Relaxed structures from a DFT study of P on Ta's site at the 1/2⟨111⟩ edge dislocation in Ta (Im-3m)

They can include metastable forms and reference structures, such as a clean host or a free molecule. Learned potentials proposed many of the starting structures, and made any amorphous part.

The defect in the dipole's cell (PTa413), relaxed in PBEsol with the first 233 atoms held:
414
Lattice="32.7401 0 0 0.522 27.8847 -2.6796 0 0 8.0389" pbc="T T T"
Ta 11.855 17.828 -1.352
Ta 14.636 17.769 -1.359
Ta 14.77 22.425 -1.352
Ta 9.01 22.459 -1.354
Ta 11.891 22.471 -1.352
Ta 6.016 26.922 -1.368
Ta 8.977 27.024 -1.365
Ta 9.064 17.816 -1.35
Ta 17.841 26.846 -1.341
Ta 11.919 27.045 -1.347
Ta 14.866 26.98 -1.337
Ta 6.184 5.792 -0.051
Ta 9.29 5.956 -0.074
Ta 5.526 10.532 -0.064
Ta 8.22 10.731 -0.057
Ta 21.366 0.99 -0.026
Ta 18.372 1.148 -0.014
Ta 3.452 1.175 -0.011
Ta 6.456 1.334 -0.024
Ta 15.372 1.312 -0.002
Ta 9.433 1.44 -0.022
Ta 12.394 1.43 0
Ta 24.4 5.441 -0.013
Ta 27.278 5.415 -0.011
Ta 30.16 5.448 -0.01
Ta 0.31 5.53 -0.017
Ta 21.514 5.519 -0.007
Ta 3.221 5.647 -0.031
Ta 18.609 5.633 0.006
Ta 15.654 5.775 0.022
Ta 2.827 10.346 -0.049
Ta 18.999 10.337 0.022
Ta 16.301 10.52 0.037
Ta 13.612 10.721 0.035
Ta 10.917 10.816 -0.008
Ta 16.416 15.313 -0.011
Ta 8.166 15.443 -0.017
Ta 13.68 15.44 -0.005
Ta 10.923 15.487 -0.01
Ta 8.097 20.133 -0.005
Ta 13.757 20.134 -0.019
Ta 16.574 20.053 -0.031
Ta 10.927 20.164 -0.012
Ta 16.786 24.638 0.001
Ta 8.014 24.724 -0.022
Ta 13.852 24.733 -0.004
Ta 10.933 24.766 -0.014
Ta 12.561 5.95 0.053
Ta 7.46 8.271 1.176
Ta 10.058 8.4 1.231
Ta 26.304 3.124 1.326
Ta 29.222 3.143 1.336
Ta 23.382 3.18 1.318
Ta 32.152 3.226 1.341
Ta 20.44 3.291 1.316
Ta 2.375 3.358 1.334
Ta 17.459 3.445 1.331
Ta 5.379 3.523 1.317
Ta 14.437 3.62 1.349
Ta 8.407 3.675 1.308
Ta 11.422 3.705 1.332
Ta 26.337 7.727 1.329
Ta 29.168 7.74 1.324
Ta 23.509 7.775 1.338
Ta 31.992 7.807 1.313
Ta 2.052 7.918 1.29
Ta 4.8 8.064 1.252
Ta 18.179 12.797 1.345
Ta 7.261 13.045 1.297
Ta 10 13.134 1.318
Ta 15.557 17.735 1.316
Ta 7.211 17.77 1.335
Ta 9.994 17.827 1.328
Ta 12.784 17.816 1.326
Ta 7.087 22.419 1.327
Ta 15.732 22.398 1.326
Ta 9.971 22.469 1.326
Ta 12.85 22.462 1.329
Ta 18.84 26.792 1.334
Ta 15.854 26.941 1.343
Ta 7.006 26.964 1.311
Ta 9.959 27.041 1.319
Ta 12.899 27.032 1.338
Ta 20.7 7.869 1.353
Ta 17.931 8 1.388
Ta 15.235 8.176 1.435
Ta 15.479 12.982 1.357
Ta 12.756 13.113 1.352
Ta 12.629 8.385 1.503
Ta 4.202 5.692 2.644
Ta 7.202 5.856 2.614
Ta 10.363 5.958 2.646
Ta 3.728 10.404 2.624
Ta 6.424 10.602 2.617
Ta 9.121 10.777 2.63
Ta 1.449 1.067 2.677
Ta 19.371 1.094 2.661
Ta 4.454 1.229 2.664
Ta 16.371 1.258 2.674
Ta 7.45 1.376 2.654
Ta 13.385 1.398 2.68
Ta 10.42 1.453 2.664
Ta 25.359 5.426 2.667
Ta 28.238 5.42 2.67
Ta 22.477 5.488 2.669
Ta 31.122 5.47 2.668
Ta 1.277 5.566 2.659
Ta 19.581 5.592 2.681
Ta 16.645 5.724 2.694
Ta 13.601 5.907 2.734
Ta 19.905 10.285 2.695
Ta 17.199 10.456 2.713
Ta 14.51 10.66 2.716
Ta 11.815 10.803 2.696
Ta 17.322 15.259 2.665
Ta 6.336 15.366 2.664
Ta 14.595 15.405 2.675
Ta 9.084 15.467 2.664
Ta 11.843 15.481 2.672
Ta 9.04 20.15 2.671
Ta 14.699 20.112 2.657
Ta 11.871 20.161 2.666
Ta 17.771 24.595 2.679
Ta 6.058 24.664 2.655
Ta 8.988 24.746 2.66
Ta 14.828 24.707 2.678
Ta 11.906 24.763 2.67
Ta 8.321 8.349 3.827
Ta 5.696 8.124 3.917
Ta 27.276 3.122 4.009
Ta 21.424 3.248 3.995
Ta 24.357 3.154 4
Ta 30.196 3.165 4.017
Ta 0.395 3.265 4.02
Ta 3.371 3.411 4.008
Ta 18.457 3.39 4.005
Ta 6.389 3.582 3.99
Ta 15.448 3.561 4.022
Ta 9.412 3.696 3.997
Ta 12.428 3.689 4.02
Ta 27.281 7.724 4.008
Ta 0.189 7.84 3.988
Ta 21.633 7.833 4.026
Ta 24.45 7.754 4.015
Ta 30.111 7.757 4.001
Ta 2.975 7.963 3.957
Ta 10.906 8.393 4.021
Ta 5.456 12.93 3.983
Ta 16.379 12.921 4.033
Ta 8.17 13.087 3.979
Ta 10.92 13.139 4.009
Ta 13.668 13.081 4.038
Ta 16.476 17.695 3.991
Ta 8.136 17.797 4.011
Ta 10.925 17.831 4.008
Ta 13.711 17.797 4.004
Ta 8.049 22.442 4.005
Ta 13.809 22.446 4.009
Ta 16.695 22.367 4.003
Ta 10.931 22.473 4.006
Ta 5.021 26.875 3.994
Ta 16.845 26.896 4.022
Ta 7.993 26.998 3.992
Ta 10.939 27.048 4.005
Ta 13.882 27.01 4.021
Ta 18.849 7.953 4.055
Ta 16.126 8.109 4.093
Ta 13.497 8.335 4.184
Ta 20.37 1.039 5.337
Ta 17.372 1.202 5.349
Ta 5.456 1.284 5.339
Ta 8.444 1.413 5.335
Ta 26.318 5.417 5.347
Ta 29.198 5.43 5.35
Ta 23.439 5.462 5.347
Ta 32.085 5.498 5.346
Ta 2.246 5.605 5.333
Ta 5.189 5.74 5.317
Ta 8.249 5.922 5.276
Ta 4.627 10.466 5.299
Ta 7.32 10.672 5.3
Ta 10.018 10.806 5.327
Ta 7.25 15.409 5.342
Ta 10.004 15.482 5.346
Ta 12.814 20.15 5.343
Ta 15.638 20.085 5.333
Ta 9.983 20.16 5.349
Ta 7.038 24.697 5.336
Ta 9.961 24.76 5.342
Ta 2.45 1.121 5.352
Ta 11.407 1.449 5.353
Ta 14.378 1.357 5.36
Ta 20.549 5.554 5.356
Ta 17.63 5.677 5.368
Ta 14.644 5.837 5.394
Ta 11.507 5.959 5.377
Ta 20.815 10.236 5.369
Ta 18.097 10.394 5.388
Ta 15.404 10.589 5.397
Ta 12.712 10.77 5.39
Ta 15.508 15.362 5.352
Ta 12.762 15.465 5.354
Ta 7.156 20.11 5.358
Ta 15.805 24.675 5.359
Ta 12.879 24.753 5.352
Ta 9.189 8.391 6.52
Ta 3.892 8.011 6.624
Ta 6.586 8.191 6.572
Ta 25.331 3.135 6.682
Ta 28.249 3.129 6.692
Ta 22.405 3.211 6.675
Ta 31.172 3.193 6.699
Ta 1.382 3.31 6.697
Ta 19.451 3.338 6.679
Ta 4.373 3.466 6.682
Ta 16.456 3.501 6.696
Ta 7.401 3.637 6.664
Ta 10.419 3.708 6.684
Ta 13.432 3.663 6.708
Ta 25.393 7.737 6.691
Ta 28.225 7.728 6.686
Ta 22.569 7.802 6.701
Ta 31.052 7.78 6.677
Ta 1.123 7.877 6.66
Ta 19.771 7.909 6.722
Ta 17.279 12.858 6.708
Ta 6.357 12.991 6.659
Ta 14.575 13.037 6.719
Ta 9.083 13.117 6.666
Ta 11.839 13.132 6.7
Ta 17.023 8.051 6.76
Ta 14.357 8.252 6.83
Ta 11.758 8.401 6.805
Ta 25.518 17.149 -1.407
Ta 22.822 17.316 -1.397
Ta 20.122 17.495 -1.387
Ta 17.396 17.651 -1.372
Ta 23.551 22.053 -1.372
Ta 20.572 22.206 -1.358
Ta 17.658 22.33 -1.356
Ta 6.122 22.392 -1.352
Ta 26.809 26.419 -1.356
Ta 23.834 26.531 -1.361
Ta 3.017 26.769 -1.358
Ta 28.192 17.076 -1.335
Ta 30.872 17.236 -1.311
Ta 0.829 17.429 -1.316
Ta 3.539 17.599 -1.328
Ta 6.286 17.735 -1.342
Ta 26.7 21.911 -1.347
Ta 29.948 21.959 -1.326
Ta 33.014 22.148 -1.341
Ta 3.222 22.285 -1.349
Ta 29.759 26.453 -1.337
Ta 32.747 26.604 -1.342
Ta 20.836 26.685 -1.349
Ta 24.738 19.571 -0.139
Ta 22.098 19.779 -0.072
Ta 27.272 0.83 -0.01
Ta 24.334 0.872 -0.027
Ta 30.212 0.883 0.004
Ta 0.446 1.013 0
Ta 24.495 10.094 -0.01
Ta 27.281 10.059 -0.013
Ta 30.069 10.097 -0.018
Ta 21.731 10.195 0.004
Ta 32.835 10.198 -0.03
Ta 24.541 14.822 -0.046
Ta 27.288 14.756 -0.02
Ta 30.032 14.803 0
Ta 21.832 14.974 -0.036
Ta 32.74 14.971 0.008
Ta 2.703 15.148 -0.004
Ta 19.132 15.149 -0.022
Ta 5.422 15.317 -0.012
Ta 27.31 19.452 -0.011
Ta 2.489 19.928 0.019
Ta 19.366 19.929 -0.045
Ta 5.276 20.049 0.004
Ta 28.786 24.145 0.006
Ta 25.792 24.176 -0.012
Ta 22.758 24.325 -0.01
Ta 31.805 24.301 -0.009
Ta 2.092 24.477 -0.02
Ta 19.748 24.497 -0.002
Ta 5.073 24.626 -0.027
Ta 32.497 19.773 0.064
Ta 29.872 19.571 0.156
Ta 26.361 12.414 1.32
Ta 29.119 12.43 1.33
Ta 23.61 12.491 1.319
Ta 31.865 12.536 1.329
Ta 20.885 12.632 1.332
Ta 1.848 12.689 1.317
Ta 4.553 12.868 1.307
Ta 26.368 17.085 1.292
Ta 23.709 17.255 1.288
Ta 21.022 17.434 1.293
Ta 4.452 17.65 1.347
Ta 18.305 17.601 1.304
Ta 24.588 21.978 1.297
Ta 1.275 22.192 1.338
Ta 21.558 22.159 1.316
Ta 4.193 22.325 1.329
Ta 18.625 22.29 1.321
Ta 27.795 26.41 1.333
Ta 24.838 26.477 1.316
Ta 30.746 26.491 1.346
Ta 21.844 26.625 1.326
Ta 1.008 26.656 1.332
Ta 4.02 26.823 1.318
Ta 29.064 17.163 1.367
Ta 31.766 17.322 1.372
Ta 1.727 17.492 1.361
Ta 27.842 21.811 1.392
Ta 31.023 22.031 1.357
Ta 25.755 19.568 2.52
Ta 1.008 10.245 2.644
Ta 25.456 14.79 2.649
Ta 22.739 14.921 2.639
Ta 23.034 19.726 2.586
Ta 20.306 19.887 2.626
Ta 17.517 20.013 2.645
Ta 25.316 0.847 2.658
Ta 28.251 0.838 2.676
Ta 22.361 0.944 2.654
Ta 31.199 0.92 2.687
Ta 25.423 10.075 2.667
Ta 28.211 10.065 2.665
Ta 30.993 10.126 2.658
Ta 22.65 10.157 2.678
Ta 28.199 14.768 2.67
Ta 30.931 14.869 2.687
Ta 0.898 15.033 2.682
Ta 20.035 15.095 2.654
Ta 3.608 15.208 2.671
Ta 0.652 19.828 2.722
Ta 3.405 19.972 2.694
Ta 6.212 20.081 2.681
Ta 26.788 24.126 2.65
Ta 29.779 24.158 2.701
Ta 23.768 24.266 2.664
Ta 20.744 24.444 2.674
Ta 32.821 24.356 2.669
Ta 3.094 24.532 2.656
P 28.209 19.338 2.793
Ta 30.651 19.663 2.792
Ta 27.283 12.408 4.001
Ta 24.527 12.458 3.996
Ta 30.04 12.456 4.008
Ta 21.792 12.581 4.006
Ta 32.779 12.58 4.004
Ta 2.753 12.746 3.991
Ta 19.082 12.744 4.021
Ta 27.31 17.112 3.985
Ta 24.624 17.215 3.951
Ta 29.998 17.175 4.034
Ta 21.928 17.382 3.967
Ta 32.671 17.371 4.04
Ta 2.634 17.543 4.035
Ta 19.218 17.552 3.976
Ta 5.37 17.694 4.021
Ta 28.837 21.822 4.036
Ta 25.533 21.968 3.994
Ta 22.525 22.108 3.993
Ta 32.024 22.087 4.022
Ta 2.249 22.242 4.015
Ta 19.595 22.249 4
Ta 5.159 22.36 4.008
Ta 25.824 26.441 3.995
Ta 28.771 26.422 4.017
Ta 31.74 26.541 4.022
Ta 22.839 26.576 4
Ta 2.012 26.712 4.004
Ta 19.835 26.739 4.013
Ta 26.507 19.521 5.201
Ta 23.898 19.657 5.227
Ta 26.296 0.832 5.344
Ta 23.349 0.903 5.333
Ta 26.351 10.064 5.346
Ta 29.141 10.076 5.343
Ta 31.916 10.158 5.334
Ta 1.919 10.293 5.317
Ta 26.364 14.751 5.338
Ta 23.642 14.868 5.314
Ta 20.936 15.036 5.328
Ta 18.231 15.207 5.341
Ta 4.515 15.263 5.349
Ta 21.201 19.837 5.298
Ta 18.443 19.973 5.319
Ta 27.791 24.132 5.345
Ta 1.088 24.421 5.342
Ta 4.086 24.582 5.333
Ta 29.231 0.853 5.36
Ta 32.189 0.962 5.364
Ta 23.571 10.122 5.354
Ta 29.116 14.786 5.354
Ta 31.846 14.909 5.37
Ta 1.806 15.088 5.358
Ta 31.618 19.707 5.43
Ta 1.573 19.879 5.387
Ta 4.344 20.012 5.368
Ta 24.771 24.229 5.351
Ta 30.794 24.234 5.359
Ta 21.745 24.389 5.353
Ta 18.756 24.548 5.36
Ta 29.044 19.453 5.477
Ta 25.441 12.425 6.676
Ta 28.202 12.414 6.684
Ta 22.7 12.534 6.681
Ta 30.955 12.485 6.689
Ta 0.945 12.633 6.681
Ta 19.983 12.686 6.695
Ta 3.653 12.806 6.669

The defect in the dipole's cell (PTa413), relaxed in PBEsol with the first 233 atoms held:
414
Lattice="32.7401 0 0 0.522 27.8847 -2.6796 0 0 8.0389" pbc="T T T"
Ta 11.855 17.828 -1.352
Ta 6.124 22.392 -1.351
Ta 9.01 22.459 -1.354
Ta 11.891 22.471 -1.352
Ta 3.021 26.77 -1.357
Ta 6.016 26.922 -1.368
Ta 8.977 27.024 -1.365
Ta 6.289 17.736 -1.341
Ta 9.064 17.816 -1.35
Ta 11.919 27.045 -1.347
Ta 14.866 26.98 -1.337
Ta 6.184 5.792 -0.051
Ta 9.29 5.956 -0.074
Ta 5.526 10.532 -0.064
Ta 8.22 10.731 -0.057
Ta 0.45 1.016 0.001
Ta 18.372 1.148 -0.014
Ta 3.452 1.175 -0.011
Ta 6.456 1.334 -0.024
Ta 15.372 1.312 -0.002
Ta 9.433 1.44 -0.022
Ta 12.394 1.43 0
Ta 24.4 5.441 -0.013
Ta 27.278 5.415 -0.011
Ta 30.16 5.448 -0.01
Ta 0.31 5.53 -0.017
Ta 21.514 5.519 -0.007
Ta 3.221 5.647 -0.031
Ta 18.609 5.633 0.006
Ta 15.654 5.775 0.022
Ta 32.836 10.195 -0.029
Ta 2.827 10.346 -0.049
Ta 16.301 10.52 0.037
Ta 13.612 10.721 0.035
Ta 10.917 10.816 -0.008
Ta 5.425 15.317 -0.012
Ta 8.166 15.443 -0.017
Ta 13.68 15.44 -0.005
Ta 10.923 15.487 -0.01
Ta 5.278 20.05 0.007
Ta 8.097 20.133 -0.005
Ta 13.757 20.134 -0.019
Ta 10.927 20.164 -0.012
Ta 5.075 24.625 -0.025
Ta 8.014 24.724 -0.022
Ta 13.852 24.733 -0.004
Ta 10.933 24.766 -0.014
Ta 12.561 5.95 0.053
Ta 7.46 8.271 1.176
Ta 10.058 8.4 1.231
Ta 26.304 3.124 1.326
Ta 29.222 3.143 1.336
Ta 23.382 3.18 1.318
Ta 32.152 3.226 1.341
Ta 20.44 3.291 1.316
Ta 2.375 3.358 1.334
Ta 17.459 3.445 1.331
Ta 5.379 3.523 1.317
Ta 14.437 3.62 1.349
Ta 8.407 3.675 1.308
Ta 11.422 3.705 1.332
Ta 26.337 7.727 1.329
Ta 29.168 7.74 1.324
Ta 23.509 7.775 1.338
Ta 31.992 7.807 1.313
Ta 2.052 7.918 1.29
Ta 4.8 8.064 1.252
Ta 4.556 12.866 1.307
Ta 7.261 13.045 1.297
Ta 10 13.134 1.318
Ta 7.211 17.77 1.335
Ta 9.994 17.827 1.328
Ta 12.784 17.816 1.326
Ta 4.193 22.325 1.336
Ta 7.087 22.419 1.327
Ta 9.971 22.469 1.326
Ta 12.85 22.462 1.329
Ta 4.022 26.824 1.318
Ta 15.854 26.941 1.343
Ta 7.006 26.964 1.311
Ta 9.959 27.041 1.319
Ta 12.899 27.032 1.338
Ta 20.7 7.869 1.353
Ta 17.931 8 1.388
Ta 15.235 8.176 1.435
Ta 15.479 12.982 1.357
Ta 12.756 13.113 1.352
Ta 4.455 17.65 1.35
Ta 12.629 8.385 1.503
Ta 4.202 5.692 2.644
Ta 7.202 5.856 2.614
Ta 10.363 5.958 2.646
Ta 1.011 10.242 2.645
Ta 3.728 10.404 2.624
Ta 6.424 10.602 2.617
Ta 9.121 10.777 2.63
Ta 1.449 1.067 2.677
Ta 4.454 1.229 2.664
Ta 16.371 1.258 2.674
Ta 7.45 1.376 2.654
Ta 13.385 1.398 2.68
Ta 10.42 1.453 2.664
Ta 25.359 5.426 2.667
Ta 28.238 5.42 2.67
Ta 22.477 5.488 2.669
Ta 31.122 5.47 2.668
Ta 1.277 5.566 2.659
Ta 19.581 5.592 2.681
Ta 16.645 5.724 2.694
Ta 13.601 5.907 2.734
Ta 17.199 10.456 2.713
Ta 14.51 10.66 2.716
Ta 11.815 10.803 2.696
Ta 3.613 15.205 2.676
Ta 6.336 15.366 2.664
Ta 14.595 15.405 2.675
Ta 9.084 15.467 2.664
Ta 11.843 15.481 2.672
Ta 6.216 20.083 2.682
Ta 9.04 20.15 2.671
Ta 11.871 20.161 2.666
Ta 3.096 24.533 2.661
Ta 6.058 24.664 2.655
Ta 8.988 24.746 2.66
Ta 14.828 24.707 2.678
Ta 11.906 24.763 2.67
Ta 8.321 8.349 3.827
Ta 5.696 8.124 3.917
Ta 27.276 3.122 4.009
Ta 21.424 3.248 3.995
Ta 24.357 3.154 4
Ta 30.196 3.165 4.017
Ta 0.395 3.265 4.02
Ta 3.371 3.411 4.008
Ta 18.457 3.39 4.005
Ta 6.389 3.582 3.99
Ta 15.448 3.561 4.022
Ta 9.412 3.696 3.997
Ta 12.428 3.689 4.02
Ta 27.281 7.724 4.008
Ta 0.189 7.84 3.988
Ta 21.633 7.833 4.026
Ta 24.45 7.754 4.015
Ta 30.111 7.757 4.001
Ta 2.975 7.963 3.957
Ta 10.906 8.393 4.021
Ta 2.755 12.745 3.994
Ta 5.456 12.93 3.983
Ta 8.17 13.087 3.979
Ta 10.92 13.139 4.009
Ta 13.668 13.081 4.038
Ta 5.37 17.695 4.024
Ta 8.136 17.797 4.011
Ta 10.925 17.831 4.008
Ta 13.711 17.797 4.004
Ta 5.159 22.36 4.012
Ta 8.049 22.442 4.005
Ta 13.809 22.446 4.009
Ta 10.931 22.473 4.006
Ta 2.019 26.716 4.007
Ta 5.021 26.875 3.994
Ta 16.845 26.896 4.022
Ta 7.993 26.998 3.992
Ta 10.939 27.048 4.005
Ta 13.882 27.01 4.021
Ta 18.849 7.953 4.055
Ta 16.126 8.109 4.093
Ta 13.497 8.335 4.184
Ta 17.372 1.202 5.349
Ta 5.456 1.284 5.339
Ta 8.444 1.413 5.335
Ta 26.318 5.417 5.347
Ta 29.198 5.43 5.35
Ta 23.439 5.462 5.347
Ta 32.085 5.498 5.346
Ta 2.246 5.605 5.333
Ta 5.189 5.74 5.317
Ta 8.249 5.922 5.276
Ta 1.921 10.292 5.318
Ta 4.627 10.466 5.299
Ta 7.32 10.672 5.3
Ta 10.018 10.806 5.327
Ta 7.25 15.409 5.342
Ta 10.004 15.482 5.346
Ta 12.814 20.15 5.343
Ta 9.983 20.16 5.349
Ta 4.088 24.581 5.337
Ta 7.038 24.697 5.336
Ta 9.961 24.76 5.342
Ta 32.195 0.968 5.363
Ta 2.45 1.121 5.352
Ta 11.407 1.449 5.353
Ta 14.378 1.357 5.36
Ta 20.549 5.554 5.356
Ta 17.63 5.677 5.368
Ta 14.644 5.837 5.394
Ta 11.507 5.959 5.377
Ta 18.097 10.394 5.388
Ta 15.404 10.589 5.397
Ta 12.712 10.77 5.39
Ta 4.518 15.263 5.351
Ta 12.762 15.465 5.354
Ta 4.345 20.013 5.374
Ta 7.156 20.11 5.358
Ta 12.879 24.753 5.352
Ta 9.189 8.391 6.52
Ta 3.892 8.011 6.624
Ta 6.586 8.191 6.572
Ta 25.331 3.135 6.682
Ta 28.249 3.129 6.692
Ta 22.405 3.211 6.675
Ta 31.172 3.193 6.699
Ta 1.382 3.31 6.697
Ta 19.451 3.338 6.679
Ta 4.373 3.466 6.682
Ta 16.456 3.501 6.696
Ta 7.401 3.637 6.664
Ta 10.419 3.708 6.684
Ta 13.432 3.663 6.708
Ta 25.393 7.737 6.691
Ta 28.225 7.728 6.686
Ta 22.569 7.802 6.701
Ta 31.052 7.78 6.677
Ta 1.123 7.877 6.66
Ta 19.771 7.909 6.722
Ta 3.656 12.804 6.67
Ta 6.357 12.991 6.659
Ta 14.575 13.037 6.719
Ta 9.083 13.117 6.666
Ta 11.839 13.132 6.7
Ta 17.023 8.051 6.76
Ta 14.357 8.252 6.83
Ta 11.758 8.401 6.805
Ta 25.486 17.112 -1.383
Ta 22.809 17.298 -1.394
Ta 20.111 17.488 -1.384
Ta 17.393 17.649 -1.371
Ta 14.637 17.769 -1.358
Ta 26.728 21.908 -1.392
Ta 23.595 22.027 -1.375
Ta 20.591 22.205 -1.361
Ta 17.663 22.335 -1.353
Ta 14.772 22.426 -1.35
Ta 26.8 26.418 -1.358
Ta 23.843 26.504 -1.372
Ta 20.852 26.677 -1.36
Ta 28.161 17.111 -1.29
Ta 30.86 17.248 -1.299
Ta 0.82 17.435 -1.305
Ta 3.538 17.601 -1.325
Ta 30.002 21.981 -1.307
Ta 33.035 22.15 -1.335
Ta 3.227 22.282 -1.342
Ta 29.77 26.48 -1.344
Ta 32.761 26.612 -1.349
Ta 17.848 26.844 -1.341
Ta 24.654 19.502 -0.175
Ta 22.062 19.773 -0.081
Ta 27.266 0.833 -0.008
Ta 24.329 0.867 -0.026
Ta 30.214 0.891 0.001
Ta 21.372 0.982 -0.031
Ta 24.497 10.095 -0.003
Ta 27.283 10.059 -0.008
Ta 30.071 10.098 -0.013
Ta 21.732 10.193 0.005
Ta 19 10.337 0.023
Ta 27.292 14.743 -0.001
Ta 24.545 14.825 -0.021
Ta 30.026 14.822 0.029
Ta 21.826 14.963 -0.031
Ta 32.738 14.977 0.014
Ta 19.129 15.144 -0.019
Ta 2.704 15.152 0.001
Ta 16.418 15.311 -0.01
Ta 2.48 19.924 0.029
Ta 19.351 19.93 -0.044
Ta 16.573 20.054 -0.029
Ta 25.793 24.155 -0.017
Ta 28.818 24.196 -0.017
Ta 22.786 24.301 -0.023
Ta 31.844 24.322 -0.009
Ta 2.106 24.483 -0.018
Ta 19.769 24.491 -0.004
Ta 16.792 24.64 0.004
Ta 27.207 19.531 0.072
Ta 32.479 19.778 0.058
Ta 29.811 19.576 0.154
Ta 26.364 12.411 1.335
Ta 29.124 12.43 1.342
Ta 23.613 12.493 1.327
Ta 31.87 12.535 1.334
Ta 20.886 12.628 1.336
Ta 1.85 12.692 1.32
Ta 18.18 12.798 1.347
Ta 26.365 17.125 1.342
Ta 23.687 17.24 1.297
Ta 21.008 17.429 1.299
Ta 18.299 17.596 1.305
Ta 15.556 17.734 1.319
Ta 24.694 21.868 1.272
Ta 28.049 21.949 1.326
Ta 21.574 22.145 1.315
Ta 1.28 22.196 1.344
Ta 18.63 22.295 1.323
Ta 15.733 22.401 1.328
Ta 27.786 26.421 1.336
Ta 24.835 26.458 1.313
Ta 30.763 26.52 1.338
Ta 21.857 26.608 1.316
Ta 1.023 26.666 1.329
Ta 18.849 26.787 1.336
Ta 29.047 17.16 1.393
Ta 31.751 17.321 1.377
Ta 1.721 17.497 1.37
Ta 31.069 22.05 1.355
P 25.463 19.406 2.431
Ta 22.363 0.935 2.65
Ta 22.74 14.925 2.648
Ta 23.02 19.717 2.565
Ta 20.27 19.882 2.623
Ta 17.509 20.017 2.648
Ta 23.813 24.209 2.628
Ta 25.311 0.844 2.658
Ta 28.246 0.844 2.677
Ta 31.203 0.927 2.683
Ta 19.377 1.09 2.66
Ta 25.424 10.076 2.673
Ta 28.213 10.063 2.672
Ta 30.996 10.127 2.662
Ta 22.652 10.156 2.681
Ta 19.907 10.287 2.696
Ta 25.463 14.791 2.662
Ta 28.207 14.76 2.684
Ta 30.935 14.866 2.703
Ta 0.9 15.039 2.687
Ta 20.036 15.089 2.657
Ta 17.325 15.259 2.668
Ta 0.62 19.832 2.726
Ta 3.401 19.969 2.7
Ta 14.7 20.112 2.658
Ta 26.808 24.127 2.676
Ta 29.818 24.215 2.679
Ta 20.773 24.424 2.668
Ta 32.845 24.375 2.67
Ta 17.777 24.593 2.683
Ta 27.922 19.522 2.802
Ta 30.643 19.663 2.784
Ta 25.723 21.825 3.901
Ta 27.287 12.404 4.017
Ta 24.531 12.457 4.004
Ta 30.044 12.455 4.02
Ta 21.796 12.582 4.009
Ta 32.782 12.583 4.008
Ta 19.084 12.74 4.022
Ta 16.382 12.922 4.033
Ta 27.321 17.045 4.046
Ta 24.621 17.224 3.957
Ta 21.916 17.383 3.967
Ta 2.631 17.549 4.041
Ta 19.21 17.547 3.978
Ta 16.476 17.694 3.993
Ta 22.574 22.088 3.972
Ta 32.042 22.102 4.034
Ta 2.257 22.238 4.022
Ta 19.601 22.247 3.997
Ta 16.696 22.37 4.007
Ta 25.815 26.427 3.994
Ta 28.768 26.441 4.018
Ta 22.858 26.548 3.99
Ta 31.752 26.556 4.015
Ta 19.851 26.729 4.009
Ta 29.979 17.195 4.054
Ta 32.661 17.372 4.053
Ta 28.945 21.916 4.054
Ta 26.412 19.454 5.247
Ta 23.833 19.648 5.193
Ta 26.287 0.831 5.344
Ta 23.347 0.893 5.331
Ta 20.377 1.031 5.334
Ta 29.144 10.075 5.349
Ta 31.918 10.159 5.337
Ta 23.635 14.853 5.331
Ta 20.935 15.029 5.331
Ta 18.232 15.203 5.342
Ta 21.178 19.833 5.28
Ta 18.434 19.977 5.322
Ta 15.638 20.085 5.334
Ta 24.803 24.178 5.32
Ta 27.79 24.157 5.343
Ta 1.11 24.426 5.345
Ta 21.786 24.367 5.344
Ta 29.228 0.864 5.359
Ta 23.572 10.123 5.358
Ta 26.353 10.061 5.351
Ta 20.817 10.236 5.369
Ta 26.368 14.757 5.358
Ta 29.123 14.785 5.385
Ta 31.842 14.915 5.379
Ta 1.803 15.094 5.364
Ta 15.51 15.361 5.352
Ta 31.586 19.714 5.432
Ta 1.56 19.878 5.395
Ta 30.822 24.256 5.357
Ta 18.773 24.543 5.358
Ta 15.809 24.676 5.361
Ta 28.976 19.503 5.5
Ta 25.445 12.429 6.69
Ta 28.208 12.405 6.7
Ta 22.701 12.527 6.687
Ta 30.956 12.493 6.697
Ta 0.946 12.635 6.685
Ta 19.984 12.683 6.698
Ta 17.281 12.858 6.708
